Relaxed structures: Fm-3m MgO(100) on P4/nmm AgLaOS(001)

9 cells of MgO(100) on 5 of AgLaOS(001), with [01-1] along [120]; the film is strained by +2.1% and +2.1% in the plane and −0.9% along its normal. The learned potential PET-MAD placed the film on the substrate, for up to three pairs of terminations. DFT then relaxed up to 6 Å on each side of the interface, with the rest of the substrate held and the rest of the film rigid, and the same atoms of each slab alone.

The interface (20 Ag, 20 La, 81 Mg, 101 O and 20 S atoms), relaxed in r2SCAN+rVV10:
242
Lattice="4.0521 8.1043 0 -8.1043 4.0521 0 0 0 50.4" pbc="T T F"
Ag -4.05 4.048 7.101
Ag 0.002 4.048 7.101
Ag -4.05 8.1 7.101
Ag 0.002 8.1 7.101
Ag -4.05 12.152 7.101
S -0.01 2.021 8.305
S -4.062 6.073 8.305
S -0.01 6.073 8.305
S -4.062 10.125 8.305
S -0.01 10.125 8.305
La -6.08 4.052 9.954
La -2.028 4.052 9.954
La 2.024 4.052 9.954
La -2.028 8.104 9.954
La 2.024 8.104 9.954
O -4.053 4.051 11.144
O -0.001 4.051 11.144
O -4.053 8.103 11.144
O -0.001 8.103 11.144
O 4.051 8.103 11.144
O -2.027 2.026 11.17
O -6.079 6.078 11.17
O -2.027 6.078 11.17
O 2.025 6.078 11.17
O -2.027 10.13 11.17
La -4.052 2.026 12.4
La 0 2.026 12.4
La -4.052 6.078 12.4
La 0 6.078 12.4
La -4.052 10.13 12.4
S -6.078 4.052 13.935
S -2.026 4.052 13.935
S 2.026 4.052 13.935
S -2.026 8.104 13.935
S 2.026 8.104 13.935
Ag 0 0 15.673
Ag -2.026 2.026 15.673
Ag -4.052 4.052 15.673
Ag 0 4.052 15.673
Ag -6.078 6.078 15.673
Ag -2.026 6.078 15.673
Ag 2.026 6.078 15.673
Ag -4.052 8.104 15.673
Ag 0 8.104 15.673
Ag -2.026 10.13 15.673
S -4.052 2.026 17.411
S 0 2.026 17.411
S -4.052 6.078 17.411
S 0 6.078 17.411
S -4.052 10.13 17.411
La -6.078 4.052 18.947
La -2.026 4.052 18.947
La 2.026 4.052 18.947
La -2.026 8.104 18.947
La 2.026 8.104 18.947
O 4.047 8.101 20.123
O -2.01 10.121 20.149
O -2.028 2.026 20.185
O -4.043 4.053 20.18
O 0.001 4.063 20.159
O -6.07 6.086 20.178
O -2.033 6.085 20.193
O 2.013 6.073 20.218
O -4.058 8.093 20.167
O -0.003 8.102 20.213
La 0.009 2.015 21.378
La -4.059 6.07 21.435
La -0.04 6.062 21.398
La -4.017 10.131 21.351
La -4.048 2.034 21.471
S -6.068 3.926 22.877
S -1.999 4.102 23.046
S -2.158 8.274 23.118
S 1.917 3.878 23.241
S 2.128 8.337 23.194
Ag 2.081 6.117 23.989
Ag -2.017 6.16 24.279
Ag -1.08 2.236 24.408
Ag -6.195 5.814 24.372
Ag -2.894 10.263 24.414
Mg 0.021 0.388 26.709
Mg -2.705 1.722 26.729
O -0.619 2.429 26.679
Mg -5.295 3.101 26.709
Mg 1.427 3.189 26.706
O -3.327 3.775 26.731
Mg -1.312 4.445 26.695
O -6.026 5.131 26.666
O 0.723 5.149 26.717
Mg -4.003 5.802 26.735
O -1.97 6.467 26.678
Mg 0.086 7.166 26.713
O -4.655 7.83 26.745
O 2.085 7.819 26.75
Mg -2.635 8.471 26.687
O -0.626 9.174 26.724
O -3.325 10.54 26.672
Mg 2.751 5.787 26.759
O 0.064 0.403 28.781
O -2.643 1.75 28.798
Mg -0.623 2.427 28.791
O -5.36 3.108 28.785
O 1.397 3.102 28.783
Mg -3.32 3.775 28.793
O -1.296 4.449 28.786
Mg -6.031 5.135 28.786
Mg 0.72 5.134 28.795
O -3.998 5.8 28.795
O 2.768 5.803 28.807
Mg -1.966 6.474 28.796
O 0.045 7.15 28.799
Mg -4.663 7.828 28.798
Mg 2.08 7.828 28.802
O -2.642 8.502 28.787
Mg -0.629 9.173 28.792
Mg -3.312 10.527 28.795
Mg 0.057 0.4 30.87
Mg -2.648 1.75 30.871
O -0.62 2.425 30.867
Mg -5.348 3.103 30.869
Mg 1.405 3.102 30.869
O -3.324 3.776 30.869
Mg -1.297 4.45 30.871
O -6.025 5.129 30.866
O 0.729 5.126 30.869
Mg -3.999 5.801 30.872
Mg 2.758 5.801 30.873
O -1.973 6.475 30.869
Mg 0.053 7.153 30.872
O -4.672 7.827 30.87
O 2.083 7.829 30.87
Mg -2.646 8.503 30.871
O -0.622 9.181 30.869
O -3.32 10.531 30.869
O 0.054 0.399 32.947
O -2.647 1.75 32.947
Mg -0.621 2.425 32.947
O -5.348 3.1 32.947
O 1.405 3.1 32.947
Mg -3.322 3.776 32.947
O -1.296 4.451 32.947
Mg -6.024 5.127 32.947
Mg 0.73 5.127 32.947
O -3.998 5.802 32.947
O 2.756 5.802 32.947
Mg -1.972 6.477 32.947
O 0.054 7.153 32.947
Mg -4.673 7.828 32.947
Mg 2.081 7.828 32.947
O -2.647 8.503 32.947
Mg -0.621 9.179 32.947
Mg -3.322 10.529 32.947
Mg 0.054 0.399 35.021
Mg -2.647 1.75 35.021
O -0.621 2.425 35.021
Mg -5.348 3.1 35.021
Mg 1.405 3.1 35.021
O -3.322 3.776 35.021
Mg -1.296 4.451 35.021
O -6.024 5.127 35.021
O 0.73 5.127 35.021
Mg -3.998 5.802 35.021
Mg 2.756 5.802 35.021
O -1.972 6.477 35.021
Mg 0.054 7.153 35.021
O -4.673 7.828 35.021
O 2.081 7.828 35.021
Mg -2.647 8.503 35.021
O -0.621 9.179 35.021
O -3.322 10.529 35.021
O 0.054 0.399 37.095
O -2.647 1.75 37.095
Mg -0.621 2.425 37.095
O -5.348 3.1 37.095
O 1.405 3.1 37.095
Mg -3.322 3.776 37.095
O -1.296 4.451 37.095
Mg -6.024 5.127 37.095
Mg 0.73 5.127 37.095
O -3.998 5.802 37.095
O 2.756 5.802 37.095
Mg -1.972 6.477 37.095
O 0.054 7.153 37.095
Mg -4.673 7.828 37.095
Mg 2.081 7.828 37.095
O -2.647 8.503 37.095
Mg -0.621 9.179 37.095
Mg -3.322 10.529 37.095
Mg 0.053 0.399 39.172
Mg -2.649 1.75 39.172
O -0.622 2.425 39.156
Mg -5.35 3.101 39.172
Mg 1.403 3.101 39.172
O -3.324 3.776 39.156
Mg -1.298 4.452 39.172
O -6.025 5.126 39.156
O 0.728 5.126 39.156
Mg -4 5.802 39.172
Mg 2.754 5.802 39.172
O -1.973 6.477 39.156
Mg 0.053 7.153 39.172
O -4.675 7.828 39.156
O 2.079 7.828 39.156
Mg -2.649 8.504 39.172
O -0.622 9.178 39.156
O -3.324 10.529 39.156
O 0.053 0.399 41.228
O -2.649 1.75 41.228
Mg -0.621 2.427 41.246
O -5.35 3.101 41.228
O 1.403 3.101 41.228
Mg -3.322 3.777 41.246
O -1.298 4.452 41.228
Mg -6.024 5.128 41.246
Mg 0.73 5.128 41.246
O -4 5.802 41.228
O 2.754 5.802 41.228
Mg -1.972 6.479 41.246
O 0.053 7.153 41.228
Mg -4.673 7.83 41.246
Mg 2.081 7.83 41.246
O -2.649 8.504 41.228
Mg -0.621 9.18 41.246
Mg -3.322 10.531 41.246
Mg 0.055 0.4 43.312
Mg -2.647 1.751 43.312
O -0.621 2.426 43.333
Mg -5.348 3.102 43.312
Mg 1.405 3.102 43.312
O -3.323 3.777 43.333
Mg -1.296 4.452 43.312
O -6.024 5.128 43.333
O 0.73 5.128 43.333
Mg -3.997 5.803 43.312
Mg 2.756 5.803 43.312
O -1.972 6.478 43.333
Mg 0.055 7.154 43.312
O -4.673 7.829 43.333
O 2.08 7.829 43.333
Mg -2.647 8.505 43.312
O -0.621 9.18 43.333
O -3.323 10.53 43.333

The strained slab of Fm-3m MgO(100) alone (81 Mg and 81 O atoms), relaxed in r2SCAN+rVV10:
162
Lattice="4.0521 8.1043 0 -8.1043 4.0521 0 0 0 30.24" pbc="T T F"
Mg 0.055 0.391 6.835
Mg -2.647 1.742 6.835
O -0.621 2.417 6.792
Mg -5.348 3.092 6.835
Mg 1.405 3.092 6.835
O -3.322 3.768 6.792
Mg -1.296 4.443 6.835
O -6.024 5.118 6.792
O 0.73 5.118 6.792
Mg -3.998 5.794 6.835
Mg 2.756 5.794 6.835
O -1.972 6.469 6.792
Mg 0.055 7.144 6.835
O -4.673 7.82 6.792
O 2.081 7.82 6.792
Mg -2.647 8.495 6.835
O -0.621 9.171 6.792
O -3.322 10.521 6.792
O 0.055 0.391 8.896
O -2.647 1.742 8.896
Mg -0.621 2.417 8.888
O -5.348 3.092 8.896
O 1.405 3.092 8.896
Mg -3.322 3.768 8.888
O -1.296 4.443 8.896
Mg -6.024 5.118 8.888
Mg 0.73 5.118 8.888
O -3.998 5.794 8.896
O 2.756 5.794 8.896
Mg -1.971 6.469 8.888
O 0.055 7.144 8.896
Mg -4.673 7.82 8.888
Mg 2.081 7.82 8.888
O -2.647 8.495 8.896
Mg -0.621 9.171 8.888
Mg -3.322 10.521 8.888
Mg 0.055 0.391 10.97
Mg -2.647 1.742 10.97
O -0.621 2.417 10.969
Mg -5.348 3.092 10.97
Mg 1.405 3.092 10.97
O -3.322 3.768 10.969
Mg -1.296 4.443 10.97
O -6.024 5.118 10.969
O 0.73 5.118 10.969
Mg -3.997 5.794 10.97
Mg 2.756 5.794 10.97
O -1.971 6.469 10.969
Mg 0.055 7.144 10.97
O -4.673 7.82 10.969
O 2.081 7.82 10.969
Mg -2.647 8.495 10.97
O -0.621 9.17 10.969
O -3.322 10.521 10.969
O 0.055 0.391 13.046
O -2.647 1.741 13.046
Mg -0.621 2.417 13.046
O -5.348 3.092 13.046
O 1.405 3.092 13.046
Mg -3.322 3.768 13.046
O -1.296 4.443 13.046
Mg -6.024 5.118 13.046
Mg 0.73 5.118 13.046
O -3.997 5.794 13.046
O 2.756 5.794 13.046
Mg -1.971 6.469 13.046
O 0.055 7.144 13.046
Mg -4.673 7.82 13.046
Mg 2.081 7.82 13.046
O -2.647 8.495 13.046
Mg -0.621 9.17 13.046
Mg -3.322 10.521 13.046
Mg 0.055 0.391 15.12
Mg -2.647 1.741 15.12
O -0.621 2.417 15.12
Mg -5.348 3.092 15.12
Mg 1.405 3.092 15.12
O -3.322 3.768 15.12
Mg -1.296 4.443 15.12
O -6.024 5.118 15.12
O 0.73 5.118 15.12
Mg -3.997 5.794 15.12
Mg 2.756 5.794 15.12
O -1.971 6.469 15.12
Mg 0.055 7.144 15.12
O -4.673 7.82 15.12
O 2.081 7.82 15.12
Mg -2.647 8.495 15.12
O -0.621 9.17 15.12
O -3.322 10.521 15.12
O 0.055 0.391 17.194
O -2.647 1.741 17.194
Mg -0.621 2.417 17.194
O -5.348 3.092 17.194
O 1.405 3.092 17.194
Mg -3.322 3.768 17.194
O -1.296 4.443 17.194
Mg -6.024 5.118 17.194
Mg 0.73 5.118 17.194
O -3.997 5.794 17.194
O 2.756 5.794 17.194
Mg -1.971 6.469 17.194
O 0.055 7.144 17.194
Mg -4.673 7.82 17.194
Mg 2.081 7.82 17.194
O -2.647 8.495 17.194
Mg -0.621 9.17 17.194
Mg -3.322 10.521 17.194
Mg 0.053 0.391 19.271
Mg -2.649 1.742 19.271
O -0.622 2.417 19.255
Mg -5.35 3.092 19.271
Mg 1.404 3.092 19.271
O -3.324 3.767 19.255
Mg -1.298 4.443 19.271
O -6.025 5.118 19.255
O 0.728 5.118 19.255
Mg -3.999 5.794 19.271
Mg 2.754 5.794 19.271
O -1.973 6.469 19.255
Mg 0.053 7.144 19.271
O -4.674 7.819 19.255
O 2.079 7.819 19.255
Mg -2.649 8.495 19.271
O -0.622 9.17 19.255
O -3.324 10.521 19.255
O 0.053 0.391 21.327
O -2.649 1.742 21.327
Mg -0.621 2.418 21.345
O -5.35 3.092 21.327
O 1.404 3.092 21.327
Mg -3.322 3.769 21.345
O -1.298 4.443 21.327
Mg -6.023 5.12 21.345
Mg 0.73 5.12 21.345
O -3.999 5.794 21.327
O 2.754 5.794 21.327
Mg -1.971 6.47 21.345
O 0.053 7.145 21.327
Mg -4.673 7.821 21.345
Mg 2.081 7.821 21.345
O -2.649 8.495 21.327
Mg -0.621 9.172 21.345
Mg -3.322 10.523 21.345
Mg 0.055 0.392 23.411
Mg -2.647 1.743 23.411
O -0.621 2.418 23.432
Mg -5.348 3.093 23.411
Mg 1.406 3.093 23.411
O -3.322 3.768 23.432
Mg -1.296 4.444 23.411
O -6.024 5.119 23.432
O 0.73 5.119 23.432
Mg -3.997 5.795 23.411
Mg 2.756 5.795 23.411
O -1.972 6.47 23.432
Mg 0.055 7.145 23.411
O -4.673 7.821 23.432
O 2.08 7.821 23.432
Mg -2.647 8.496 23.411
O -0.621 9.171 23.432
O -3.322 10.522 23.432
